Relaxed structures: I41/amd WB(001) on Fd-3m ScNi2(100)

5 cells of WB(001) on 2 of ScNi2(100), with [120] along [001]; the film is strained by −2.1% and −2.1% in the plane and +1.9% along its normal. The learned potential PET-MAD placed the film on the substrate, for up to three pairs of terminations. DFT then relaxed up to 6 Å on each side of the interface, with the rest of the substrate held and the rest of the film rigid, and the same atoms of each slab alone.

The interface (30 B, 28 Ni, 14 Sc and 30 W atoms), relaxed in r2SCAN+rVV10:
102
Lattice="4.835 4.835 0 -4.835 4.835 0 0 0 38.4" pbc="T T F"
Sc -2.418 4.831 7.243
Sc 2.417 4.831 7.243
Ni 0.003 1.257 8.042
Ni 0.004 3.576 8.044
Ni 0.003 6.092 8.042
Ni 0.004 8.411 8.044
Sc -2.418 7.25 8.958
Sc 2.417 7.25 8.958
Ni -3.624 4.835 9.67
Ni -1.216 4.835 9.666
Ni 1.211 4.835 9.67
Ni 3.619 4.835 9.666
Sc 0 2.418 10.596
Sc 0 7.253 10.596
Ni -2.416 3.632 11.406
Ni 2.419 3.632 11.406
Ni -2.416 6.037 11.406
Ni 2.419 6.037 11.406
Sc 0 0.001 12.272
Sc 0 4.836 12.272
Ni -1.213 2.432 13.103
Ni 1.214 2.403 13.102
Ni 1.212 7.241 13.11
Ni -1.212 7.265 13.11
Sc -2.417 4.835 14.01
Sc 2.418 4.836 14.008
Ni -0.023 1.21 14.803
Ni 0.024 3.626 14.803
Ni -0.024 6.048 14.808
Ni 0.024 8.458 14.808
Sc -2.403 2.427 15.685
Sc 2.402 2.41 15.684
Ni -1.211 4.777 16.454
Ni 3.607 4.783 16.451
Ni -3.625 4.895 16.454
Ni 1.228 4.889 16.451
Sc 0 2.42 17.619
Sc -0.001 7.253 17.563
Ni -2.606 3.63 18.178
Ni 2.231 3.604 18.162
Ni -2.231 6.042 18.178
Ni 2.605 6.068 18.162
B 1.453 6.805 19.648
B -1.454 7.702 19.649
B -0.513 0.972 19.716
B 0.511 3.866 19.717
B -2.418 4.836 19.781
W 1.421 1.933 20.292
W -1.423 2.904 20.292
W 2.416 4.836 20.325
W -0.46 5.782 20.253
W 0.458 8.725 20.253
W -0.49 0.974 22.108
W 0.487 3.863 22.109
W -2.419 4.836 22.106
W 1.447 6.775 22.069
W -1.449 7.732 22.069
B 1.45 1.933 22.799
B -1.452 2.904 22.799
B 2.416 4.836 22.804
B -0.48 5.8 22.785
B 0.478 8.707 22.785
B -2.904 3.384 23.849
B -1.934 6.289 23.849
B -0.001 2.419 23.865
B 3.869 4.349 23.851
B 0.964 5.324 23.851
W 1.94 3.384 24.568
W -0.973 4.357 24.57
W -3.864 5.315 24.57
W 2.893 6.288 24.568
W -0.001 7.254 24.558
W -0.001 2.419 26.367
W -2.902 3.386 26.367
W 3.867 4.353 26.367
W 0.966 5.32 26.367
W -1.935 6.287 26.367
B 1.933 3.387 27.085
B -0.968 4.354 27.085
B -3.869 5.321 27.085
B 2.9 6.288 27.085
B -0.001 7.255 27.085
B 1.449 1.937 28.167
B -1.452 2.904 28.167
B 2.417 4.838 28.167
B -0.485 5.805 28.167
B 0.482 8.706 28.167
W -0.484 0.969 28.826
W 0.483 3.87 28.826
W -2.418 4.837 28.826
W 1.45 6.771 28.826
W -1.451 7.738 28.826
W 1.45 1.935 30.678
W -1.452 2.902 30.678
W 2.417 4.835 30.678
W -0.485 5.803 30.678
W 0.482 8.704 30.678
B -0.484 0.967 31.175
B 0.482 3.868 31.175
B -2.418 4.835 31.175
B 1.45 6.769 31.175
B -1.452 7.736 31.175

The strained slab of I41/amd WB(001) alone (30 B and 30 W atoms), relaxed in r2SCAN+rVV10:
60
Lattice="4.835 4.835 0 -4.835 4.835 0 0 0 25.6" pbc="T T F"
B -0.484 0.97 7.124
B 0.483 3.871 7.124
B -2.418 4.838 7.124
B 1.45 6.772 7.124
B -1.451 7.739 7.124
W 1.45 1.937 7.597
W -1.451 2.904 7.597
W 2.417 4.838 7.597
W -0.484 5.805 7.597
W 0.483 8.706 7.597
W -0.484 0.97 9.441
W 0.483 3.871 9.441
W -2.418 4.838 9.441
W 1.45 6.772 9.441
W -1.451 7.739 9.441
B 1.45 1.937 10.12
B -1.451 2.904 10.12
B 2.417 4.838 10.12
B -0.484 5.805 10.12
B 0.483 8.706 10.12
B -0.001 2.421 11.196
B -2.902 3.388 11.196
B 3.867 4.355 11.196
B 0.966 5.322 11.196
B -1.935 6.289 11.196
W 1.933 3.388 11.899
W -0.968 4.355 11.899
W -3.869 5.322 11.899
W 2.9 6.289 11.899
W -0.001 7.256 11.899
W -0.001 2.421 13.7
W -2.901 3.388 13.7
W 3.868 4.355 13.7
W 0.966 5.322 13.7
W -1.935 6.289 13.7
B 1.934 3.389 14.417
B -0.967 4.356 14.417
B -3.868 5.323 14.417
B 2.901 6.29 14.417
B 0 7.257 14.417
B 1.45 1.938 15.499
B -1.451 2.905 15.499
B 2.417 4.84 15.499
B -0.484 5.806 15.499
B 0.483 8.707 15.499
W -0.483 0.971 16.158
W 0.484 3.872 16.158
W -2.417 4.839 16.158
W 1.451 6.773 16.158
W -1.45 7.74 16.158
W 1.45 1.936 18.01
W -1.451 2.903 18.01
W 2.417 4.837 18.01
W -0.484 5.804 18.01
W 0.483 8.705 18.01
B -0.484 0.969 18.508
B 0.483 3.87 18.508
B -2.418 4.837 18.508
B 1.45 6.771 18.508
B -1.451 7.738 18.508

The interface (30 B, 28 Ni, 14 Sc and 30 W atoms), relaxed in r2SCAN+rVV10:
102
Lattice="4.835 4.835 0 -4.835 4.835 0 0 0 38.4" pbc="T T F"
Ni 0.001 1.256 7.379
Ni 0 3.581 7.381
Ni 0.001 6.091 7.379
Ni 0 8.416 7.381
Sc -2.418 2.417 7.936
Sc 2.417 2.417 7.936
Ni -3.624 4.836 8.95
Ni 1.211 4.836 8.95
Ni -1.211 4.835 8.951
Ni 3.624 4.835 8.951
Sc 0.001 2.417 9.726
Sc 0.001 7.252 9.726
Ni -2.417 3.616 10.603
Ni 2.418 3.616 10.603
Ni -2.416 6.052 10.603
Ni 2.419 6.052 10.603
Sc -4.834 4.835 11.437
Sc 0.001 4.835 11.437
Ni -1.209 2.418 12.301
Ni 1.209 2.417 12.301
Ni -1.209 7.253 12.301
Ni 1.209 7.253 12.301
Sc -2.419 4.831 13.146
Sc 2.418 4.827 13.159
Ni 0.002 6.015 13.941
Ni -0.007 8.475 13.949
Ni -0.014 1.19 14.023
Ni 0.003 3.629 14.017
Sc -2.196 2.401 14.987
Sc 2.18 2.409 14.995
Ni -3.594 4.814 15.676
Ni -1.268 4.833 15.664
Ni 1.244 4.838 15.691
Ni 3.572 4.805 15.702
Sc -0.007 7.221 16.098
Sc -0.01 2.36 17.136
Ni -2.381 3.568 17.532
Ni 2.24 3.582 17.646
Ni -2.486 6.031 17.594
Ni 2.567 6.021 17.702
Sc -0.02 5.154 17.834
Sc -0.005 9.25 17.846
B 1.362 1.82 19.307
B -1.515 2.826 19.253
B 2.341 4.759 19.355
B -0.552 5.716 19.894
B 0.4 8.627 19.908
W -2.486 4.746 20.047
W 1.387 6.723 20.021
W -1.537 7.624 20
W -0.591 0.931 20.1
W 0.44 3.74 20.087
W 1.393 1.843 21.891
W -1.546 2.822 21.896
W 2.34 4.749 21.888
W -0.56 5.712 22.022
W 0.408 8.623 22.029
B -0.562 0.889 22.619
B 0.41 3.774 22.616
B 1.376 6.678 22.636
B -1.529 7.656 22.635
B -2.494 4.751 22.658
B 1.857 3.298 23.658
B -1.048 4.258 23.711
B -3.94 5.243 23.712
B 2.825 6.2 23.659
B -0.077 7.167 23.748
W -0.076 2.333 24.396
W -2.961 3.289 24.431
W 3.768 4.281 24.416
W 0.913 5.218 24.415
W -2.026 6.21 24.431
W 1.858 3.3 26.218
W -1.043 4.267 26.218
W -3.944 5.234 26.218
W 2.825 6.201 26.218
W -0.076 7.168 26.218
B -0.076 2.334 26.936
B -2.977 3.301 26.936
B 3.792 4.268 26.936
B 0.891 5.235 26.936
B -2.01 6.202 26.936
B -0.56 0.884 28.018
B 0.407 3.785 28.018
B -2.494 4.752 28.018
B 1.374 6.686 28.018
B -1.527 7.653 28.018
W 1.375 1.85 28.677
W -1.526 2.817 28.677
W 2.342 4.751 28.677
W -0.559 5.718 28.677
W 0.408 8.619 28.677
W -0.56 0.882 30.529
W 0.407 3.783 30.529
W -2.494 4.75 30.529
W 1.374 6.684 30.529
W -1.527 7.651 30.529
B 1.374 1.848 31.026
B -1.527 2.815 31.026
B 2.341 4.749 31.026
B -0.56 5.716 31.026
B 0.407 8.617 31.026

The interface (30 B, 28 Ni, 14 Sc and 30 W atoms), relaxed in r2SCAN+rVV10:
102
Lattice="4.835 4.835 0 -4.835 4.835 0 0 0 38.4" pbc="T T F"
Ni -0.001 3.244 7.149
Ni -0.001 8.079 7.149
Sc -2.418 7.178 7.604
Sc 2.417 7.178 7.604
Ni -3.66 4.836 8.462
Ni -1.183 4.835 8.463
Ni 1.175 4.836 8.462
Ni 3.652 4.835 8.463
Sc -0.001 2.349 9.362
Sc -0.001 7.184 9.362
Ni -2.42 3.637 10.129
Ni 2.415 3.637 10.129
Ni -2.42 6.051 10.126
Ni 2.415 6.051 10.126
Sc 0 4.809 11.006
Sc 0 9.644 11.006
Ni -1.218 2.417 11.851
Ni 1.214 2.417 11.855
Ni -1.219 7.252 11.851
Ni 1.214 7.252 11.855
Sc -2.417 4.835 12.694
Sc 2.418 4.835 12.694
Ni -0.006 1.195 13.545
Ni 0.019 6.04 13.537
Ni 0.016 3.628 13.552
Ni -0.007 8.461 13.551
Sc -2.382 2.403 14.435
Sc -2.371 7.258 14.436
Ni -1.23 4.845 15.215
Ni -3.634 4.832 15.261
Ni 1.202 4.843 15.284
Ni 3.597 4.831 15.292
Sc 0.081 2.409 16.01
Sc 0.085 7.258 16.03
Ni -2.338 3.574 16.892
Ni -2.366 6.035 16.915
Ni 2.427 3.609 16.993
Ni 2.435 6.034 17.035
Sc -4.677 4.843 17.841
Sc 0.008 4.844 17.782
Ni -0.902 2.391 18.384
Ni -0.958 7.242 18.367
B 0.51 6.665 19.695
B 2.47 2.815 19.819
B 3.45 5.705 19.774
B -0.439 3.762 19.86
B -3.353 4.741 19.937
W 0.579 1.852 20.343
W -2.43 2.806 20.316
W 1.534 4.746 20.307
W -1.439 5.685 20.342
W -0.447 8.613 20.41
W 2.475 2.802 22.213
W -0.442 3.769 22.168
W -3.351 4.742 22.226
W 3.437 5.725 22.174
W 0.511 6.666 22.165
B 0.531 1.844 22.886
B -2.381 2.806 22.872
B 1.497 4.739 22.859
B -1.409 5.703 22.884
B -0.442 8.613 22.898
B -0.923 2.325 23.934
B 2.94 4.264 23.935
B 0.045 5.221 23.921
B 1.007 8.116 23.948
B -2.858 6.192 23.966
W 1.976 6.189 24.646
W 0.035 0.392 24.67
W 1.003 3.301 24.654
W -1.882 4.248 24.658
W -0.919 7.154 24.665
W -0.923 2.323 26.458
W 2.945 4.257 26.458
W 0.044 5.224 26.458
W -2.857 6.191 26.458
W 1.011 8.125 26.458
B 0.044 0.39 27.176
B 1.011 3.291 27.176
B -1.89 4.258 27.176
B 1.978 6.192 27.176
B -0.923 7.159 27.176
B 0.527 1.841 28.258
B -2.374 2.808 28.258
B 1.494 4.742 28.258
B -1.407 5.709 28.258
B -0.44 8.61 28.258
W 2.462 2.807 28.917
W -0.439 3.774 28.917
W -3.34 4.741 28.917
W 3.429 5.708 28.917
W 0.528 6.675 28.917
W 0.527 1.839 30.769
W -2.374 2.806 30.769
W 1.494 4.74 30.769
W -1.407 5.707 30.769
W -0.44 8.608 30.769
B 2.461 2.805 31.266
B -0.44 3.772 31.266
B -3.341 4.739 31.266
B 3.428 5.706 31.266
B 0.527 6.673 31.266
